Relaxed structures from a DFT study of Se on As's site at the antiphase boundary on (110) in InAs (F-43m)

They can include metastable forms and reference structures, such as a clean host or a free molecule. Learned potentials proposed many of the starting structures, and made any amorphous part.

A guest at one site (As63In64Se, charge +1), relaxed in r2SCAN:
128
Lattice="8.6396 -6.1091 0 8.6396 6.1091 0 0 0 34.6394" pbc="T T T"
In 6.479 -2.761 1.047
In 10.8 -2.759 1.039
As 4.32 -1.237 0.991
As 8.64 -1.237 0.993
As 12.96 -1.237 0.993
In 6.482 3.348 1.047
As 8.641 4.873 0.991
In 10.8 3.346 1.057
In 8.618 -5.815 3.127
In 4.342 0.294 3.127
In 8.646 0.295 3.13
In 12.954 0.296 3.13
As 6.469 -4.285 3.225
As 10.8 -4.316 3.205
As 6.491 1.824 3.225
As 10.8 1.824 3.235
In 10.8 -2.663 5.242
As 4.31 -1.205 5.3
As 8.622 -1.206 5.313
As 12.978 -1.206 5.313
As 8.65 4.904 5.3
In 6.468 -2.739 5.372
In 6.492 3.37 5.372
In 10.8 3.368 5.387
As 6.472 -4.361 7.525
Se 10.8 -4.349 7.543
As 6.488 1.748 7.525
As 10.8 1.736 7.53
In 8.549 -6.029 7.595
In 4.411 0.08 7.595
In 8.648 0.153 7.583
In 12.952 0.153 7.583
As 6.471 -3.253 9.715
In 4.3 -1.687 9.722
In 8.614 -1.659 9.667
In 12.985 -1.659 9.667
As 10.8 2.839 9.722
As 6.489 2.856 9.715
In 8.66 4.422 9.722
As 10.8 -3.238 9.756
As 8.644 -0.318 11.937
As 12.955 -0.318 11.937
In 2.16 1.181 11.891
In 6.492 1.213 11.863
In 10.8 1.202 11.873
In 15.108 1.213 11.863
As 4.331 -0.307 11.956
As 8.628 5.802 11.956
As 6.478 -3.35 14.011
As 10.8 -3.339 14.006
As 6.482 2.759 14.011
As 10.8 2.763 14.011
In 4.321 -1.828 14.118
In 8.634 -1.823 14.107
In 12.966 -1.823 14.107
In 8.639 4.281 14.118
As 4.319 -0.29 16.249
As 8.64 -0.292 16.245
As 12.96 -0.292 16.245
In 2.16 1.234 16.181
In 6.48 1.232 16.185
In 10.8 1.233 16.184
In 15.119 1.232 16.185
As 8.641 5.82 16.249
As 6.48 -3.344 18.334
As 10.8 -3.343 18.332
As 6.481 2.765 18.334
As 10.8 2.764 18.335
In 4.319 -1.821 18.415
In 8.64 -1.821 18.413
In 12.96 -1.821 18.413
In 8.641 4.288 18.415
In 2.16 1.231 20.484
In 6.48 1.231 20.486
In 10.8 1.231 20.486
In 15.12 1.231 20.486
As 4.32 -0.29 20.57
As 8.64 -0.291 20.568
As 12.96 -0.291 20.568
As 8.64 5.819 20.57
As 6.48 -3.362 22.637
As 10.8 -3.362 22.636
As 6.481 2.747 22.637
As 10.8 2.747 22.637
In 4.32 -1.848 22.725
In 8.64 -1.848 22.724
In 12.96 -1.848 22.724
In 8.64 4.261 22.725
As 4.32 -0.196 24.851
As 8.64 -0.196 24.851
As 12.96 -0.196 24.851
In 2.161 1.378 24.897
In 6.48 1.378 24.898
In 10.8 1.378 24.899
In 15.12 1.378 24.898
As 8.64 5.913 24.851
In 6.481 -2.907 26.974
In 10.8 -2.906 26.973
As 4.321 -1.332 27.024
As 8.64 -1.332 27.024
As 12.96 -1.332 27.024
In 6.48 3.202 26.974
In 10.8 3.202 26.975
As 8.64 4.777 27.024
In 8.64 -5.79 29.148
In 4.321 0.319 29.148
In 8.64 0.32 29.149
In 12.96 0.32 29.149
As 6.481 -4.275 29.237
As 10.8 -4.275 29.236
As 6.48 1.834 29.237
As 10.8 1.834 29.238
As 4.321 -1.238 31.306
As 8.64 -1.236 31.308
As 12.96 -1.236 31.308
As 8.64 4.871 31.306
In 6.481 -2.759 31.387
In 10.8 -2.758 31.385
In 6.48 3.35 31.387
In 10.8 3.349 31.389
In 8.639 -5.817 33.46
As 6.48 -4.294 33.54
As 10.8 -4.296 33.536
In 4.322 0.292 33.46
In 8.642 0.293 33.462
In 12.959 0.293 33.462
As 6.481 1.816 33.54
As 10.8 1.818 33.544

A guest at one site (As63In64Se, charge +1), relaxed in r2SCAN:
128
Lattice="8.6396 -6.1091 0 8.6396 6.1091 0 0 0 34.6394" pbc="T T T"
In 6.466 -2.758 1.05
As 4.31 -1.234 0.991
As 8.64 -1.249 0.999
As 12.97 -1.235 0.99
As 8.64 4.875 0.996
In 10.815 -2.758 1.05
In 6.487 3.343 1.056
In 10.794 3.343 1.056
In 8.64 -5.828 3.145
In 4.315 0.289 3.13
In 12.965 0.289 3.13
In 8.64 0.359 3.065
As 6.489 -4.287 3.223
As 10.791 -4.287 3.223
As 6.466 1.827 3.249
As 10.814 1.826 3.249
As 4.313 -1.188 5.316
Se 8.64 -1.236 5.295
As 12.967 -1.188 5.316
As 8.64 4.905 5.316
In 6.38 -2.804 5.4
In 10.9 -2.803 5.4
In 6.486 3.384 5.4
In 10.795 3.384 5.4
As 6.492 -4.386 7.549
As 10.789 -4.386 7.549
As 6.471 1.73 7.52
As 10.811 1.73 7.519
In 8.641 -5.981 7.598
In 4.318 0.145 7.605
In 12.963 0.144 7.605
In 8.641 0.172 7.668
As 6.466 -3.253 9.722
As 10.814 -3.253 9.723
In 4.305 -1.676 9.686
In 8.64 -1.715 9.699
In 12.976 -1.676 9.686
As 6.488 2.844 9.71
As 10.792 2.844 9.71
In 8.64 4.431 9.688
As 4.318 -0.311 11.939
As 8.641 -0.306 11.927
As 12.963 -0.311 11.939
In 2.161 1.206 11.87
In 6.477 1.206 11.861
In 10.805 1.206 11.861
In 15.121 1.206 11.87
As 8.641 5.801 11.938
As 6.481 -3.342 14.007
As 10.8 -3.342 14.007
As 6.481 2.763 14.004
As 10.8 2.763 14.003
In 4.319 -1.823 14.105
In 8.64 -1.82 14.096
In 12.962 -1.823 14.104
In 8.64 4.286 14.103
As 4.32 -0.288 16.241
As 8.64 -0.289 16.237
As 12.961 -0.288 16.241
In 2.16 1.236 16.178
In 6.48 1.235 16.176
In 10.8 1.235 16.176
In 15.121 1.236 16.178
As 8.64 5.82 16.241
As 6.48 -3.342 18.33
As 10.8 -3.342 18.33
As 6.481 2.766 18.329
As 10.8 2.766 18.329
In 4.32 -1.819 18.407
In 8.64 -1.818 18.404
In 12.961 -1.819 18.407
In 8.64 4.29 18.407
In 2.16 1.234 20.48
In 6.48 1.233 20.48
In 10.8 1.233 20.48
In 15.12 1.234 20.48
As 4.32 -0.289 20.565
As 8.64 -0.289 20.563
As 12.96 -0.289 20.565
As 8.64 5.82 20.565
As 6.48 -3.36 22.634
As 10.8 -3.36 22.634
As 6.48 2.748 22.634
As 10.8 2.748 22.634
In 4.32 -1.846 22.719
In 8.64 -1.845 22.719
In 12.96 -1.846 22.719
In 8.64 4.263 22.719
As 4.32 -0.195 24.849
As 12.96 -0.195 24.849
As 8.64 5.914 24.849
As 8.64 -0.195 24.85
In 2.16 1.379 24.893
In 6.48 1.379 24.894
In 10.8 1.379 24.894
In 15.12 1.379 24.893
In 6.48 -2.905 26.97
In 10.8 -2.905 26.97
As 4.32 -1.33 27.023
As 8.64 -1.33 27.024
As 12.96 -1.33 27.023
In 6.48 3.203 26.971
In 10.8 3.204 26.971
As 8.64 4.778 27.023
In 8.64 -5.788 29.146
In 4.32 0.322 29.145
In 8.64 0.322 29.148
In 12.96 0.322 29.145
As 6.481 -4.272 29.237
As 10.8 -4.272 29.237
As 6.48 1.836 29.238
As 10.8 1.836 29.238
As 4.319 -1.236 31.306
As 8.64 -1.235 31.311
As 12.961 -1.236 31.305
As 8.64 4.875 31.308
In 6.48 -2.757 31.385
In 10.801 -2.757 31.385
In 6.482 3.351 31.387
In 10.799 3.35 31.387
In 8.64 -5.815 33.463
As 6.482 -4.289 33.542
As 10.799 -4.289 33.543
In 4.318 0.295 33.457
In 8.64 0.295 33.463
In 12.963 0.295 33.457
As 6.479 1.816 33.545
As 10.801 1.816 33.545

A guest at one site (As63In64Se, charge +1), relaxed in r2SCAN:
128
Lattice="8.6396 -6.1091 0 8.6396 6.1091 0 0 0 34.6394" pbc="T T T"
In 10.801 -2.71 0.972
As 4.309 -1.236 0.983
As 8.625 -1.234 1.009
As 12.977 -1.234 1.009
As 8.652 4.874 0.983
In 6.471 -2.773 1.055
In 6.49 3.336 1.055
In 10.801 3.328 1.067
In 8.55 -5.88 3.153
As 6.472 -4.269 3.245
Se 10.8 -4.288 3.238
In 4.412 0.228 3.153
In 8.648 0.296 3.157
In 12.954 0.296 3.157
As 6.489 1.84 3.245
As 10.801 1.825 3.245
As 4.308 -1.209 5.338
As 8.628 -1.216 5.312
As 12.973 -1.216 5.313
As 8.654 4.9 5.337
In 6.471 -2.738 5.423
In 6.49 3.371 5.423
In 10.8 3.359 5.412
In 10.801 -2.68 5.506
As 6.469 -4.381 7.541
As 10.8 -4.409 7.548
As 6.492 1.728 7.541
As 10.8 1.724 7.538
In 8.621 -5.962 7.615
In 4.34 0.147 7.615
In 8.646 0.14 7.603
In 12.955 0.14 7.603
As 6.478 -3.255 9.72
As 10.8 -3.251 9.713
In 4.32 -1.68 9.691
In 8.637 -1.678 9.684
In 12.964 -1.679 9.684
As 6.483 2.854 9.72
As 10.8 2.856 9.714
In 8.641 4.429 9.691
As 4.32 -0.304 11.938
As 8.642 -0.307 11.935
As 12.959 -0.307 11.935
In 2.161 1.21 11.86
In 6.482 1.208 11.863
In 10.8 1.21 11.86
In 15.118 1.208 11.863
As 8.641 5.805 11.938
As 6.48 -3.341 14.004
As 10.8 -3.341 14.003
As 6.481 2.768 14.004
As 10.8 2.767 14.004
In 4.319 -1.82 14.1
In 8.64 -1.82 14.099
In 12.96 -1.82 14.099
In 8.641 4.289 14.1
As 4.32 -0.286 16.24
As 8.64 -0.286 16.239
As 12.96 -0.286 16.239
In 2.16 1.238 16.172
In 6.48 1.238 16.173
In 10.8 1.237 16.173
In 15.12 1.238 16.173
As 8.64 5.823 16.239
As 6.48 -3.34 18.328
As 10.8 -3.34 18.328
As 6.48 2.769 18.328
As 10.8 2.768 18.328
In 4.32 -1.817 18.402
In 8.64 -1.817 18.402
In 12.96 -1.817 18.402
In 8.64 4.292 18.402
In 2.16 1.235 20.475
In 6.48 1.234 20.475
In 10.8 1.234 20.475
In 15.12 1.234 20.475
As 4.32 -0.287 20.563
As 8.64 -0.288 20.562
As 12.96 -0.288 20.562
As 8.64 5.822 20.562
As 6.48 -3.36 22.631
As 10.8 -3.36 22.632
As 6.48 2.749 22.631
As 10.8 2.749 22.631
In 4.32 -1.846 22.713
In 8.64 -1.845 22.713
In 12.96 -1.845 22.713
In 8.64 4.264 22.713
As 4.32 -0.196 24.846
As 8.64 -0.196 24.847
As 12.96 -0.196 24.847
As 8.64 5.913 24.846
In 2.16 1.378 24.888
In 6.48 1.378 24.887
In 10.8 1.378 24.888
In 15.12 1.378 24.887
In 6.48 -2.907 26.964
In 10.8 -2.907 26.966
As 4.32 -1.332 27.019
As 8.64 -1.332 27.021
As 12.96 -1.332 27.021
In 6.48 3.202 26.964
In 10.8 3.201 26.965
As 8.64 4.777 27.019
In 8.639 -5.789 29.138
In 4.322 0.32 29.138
In 8.642 0.319 29.141
In 12.959 0.319 29.141
As 6.479 -4.275 29.233
As 10.8 -4.276 29.235
As 6.482 1.834 29.233
As 10.8 1.836 29.235
As 4.32 -1.236 31.303
As 8.64 -1.239 31.306
As 12.961 -1.239 31.306
As 8.641 4.873 31.303
In 6.478 -2.761 31.379
In 10.8 -2.759 31.379
In 6.483 3.348 31.379
In 10.8 3.348 31.385
In 8.624 -5.816 33.452
As 6.469 -4.292 33.54
As 10.8 -4.311 33.535
In 4.338 0.294 33.452
In 8.648 0.285 33.46
In 12.953 0.285 33.46
As 6.493 1.817 33.54
As 10.8 1.817 33.544

A guest at one site (As63In64Se, charge +1), relaxed in r2SCAN:
128
Lattice="8.6396 -6.1091 0 8.6396 6.1091 0 0 0 34.6394" pbc="T T T"
As 4.314 -1.215 1.003
Se 8.64 -1.239 1.007
As 12.967 -1.215 1.003
As 8.64 4.877 1.004
In 6.388 -2.832 1.077
In 10.893 -2.833 1.078
In 6.486 3.35 1.077
In 10.795 3.349 1.077
In 8.64 -5.832 3.165
In 4.312 0.286 3.177
In 12.968 0.286 3.177
As 6.464 1.825 3.239
As 10.815 1.825 3.24
As 6.491 -4.288 3.264
As 10.789 -4.289 3.264
In 8.64 0.348 3.256
As 4.308 -1.215 5.329
As 8.64 -1.242 5.328
As 12.972 -1.215 5.329
As 8.64 4.894 5.327
In 6.461 -2.734 5.43
In 10.819 -2.734 5.43
In 6.488 3.369 5.423
In 10.793 3.37 5.423
As 6.48 -4.386 7.543
As 10.8 -4.386 7.543
As 6.48 1.719 7.539
As 10.8 1.719 7.539
In 8.64 -5.963 7.603
In 4.318 0.145 7.607
In 8.64 0.144 7.598
In 12.962 0.145 7.607
As 6.479 -3.251 9.717
As 10.801 -3.251 9.718
In 4.318 -1.679 9.683
In 8.64 -1.68 9.678
In 12.961 -1.679 9.683
As 6.481 2.856 9.713
As 10.798 2.855 9.714
In 8.64 4.432 9.681
As 4.32 -0.305 11.934
As 8.64 -0.305 11.929
As 12.96 -0.305 11.933
In 2.16 1.209 11.857
In 6.48 1.21 11.855
In 10.8 1.209 11.855
In 15.12 1.209 11.857
As 8.64 5.803 11.933
As 6.48 -3.341 14.002
As 10.8 -3.341 14.002
As 6.48 2.768 14.001
As 10.8 2.768 14.001
In 4.32 -1.82 14.094
In 8.64 -1.819 14.091
In 12.96 -1.819 14.094
In 8.64 4.289 14.094
As 4.32 -0.285 16.236
As 8.64 -0.286 16.234
As 12.96 -0.285 16.236
In 2.16 1.238 16.167
In 6.48 1.238 16.167
In 10.8 1.238 16.167
In 15.12 1.238 16.167
As 8.64 5.824 16.236
As 6.48 -3.339 18.325
As 10.8 -3.339 18.325
As 6.48 2.769 18.325
As 10.8 2.769 18.325
In 4.32 -1.816 18.396
In 8.64 -1.816 18.396
In 12.96 -1.816 18.396
In 8.64 4.293 18.396
In 2.16 1.236 20.47
In 6.48 1.235 20.47
In 10.8 1.235 20.47
In 15.12 1.236 20.469
As 4.32 -0.286 20.559
As 8.64 -0.286 20.56
As 12.96 -0.286 20.559
As 8.64 5.823 20.56
As 6.48 -3.359 22.627
As 10.8 -3.359 22.628
As 6.48 2.75 22.628
As 10.8 2.75 22.628
In 4.32 -1.844 22.707
In 8.64 -1.844 22.708
In 12.96 -1.844 22.707
In 8.64 4.265 22.708
As 4.32 -0.196 24.844
As 8.64 -0.196 24.847
As 12.96 -0.196 24.844
As 8.64 5.913 24.845
In 2.16 1.378 24.881
In 6.48 1.378 24.883
In 10.8 1.378 24.883
In 15.12 1.378 24.881
In 6.479 -2.907 26.958
In 10.802 -2.907 26.958
As 4.319 -1.331 27.018
As 8.64 -1.334 27.02
As 12.961 -1.331 27.018
In 6.482 3.202 26.96
In 10.799 3.202 26.96
As 8.64 4.78 27.02
In 8.64 -5.788 29.139
In 4.318 0.322 29.133
In 8.64 0.321 29.135
In 12.963 0.322 29.133
As 6.481 -4.27 29.231
As 10.799 -4.27 29.232
As 6.48 1.834 29.233
As 10.801 1.834 29.233
As 4.308 -1.233 31.301
As 8.64 -1.249 31.304
As 12.972 -1.233 31.301
As 8.64 4.874 31.305
In 6.465 -2.755 31.376
In 10.816 -2.755 31.376
In 6.487 3.343 31.382
In 10.794 3.343 31.382
In 8.64 0.353 33.385
In 8.64 -5.835 33.469
As 6.492 -4.288 33.532
As 10.789 -4.288 33.532
In 4.312 0.285 33.457
In 12.968 0.285 33.457
As 6.465 1.821 33.558
As 10.815 1.821 33.558
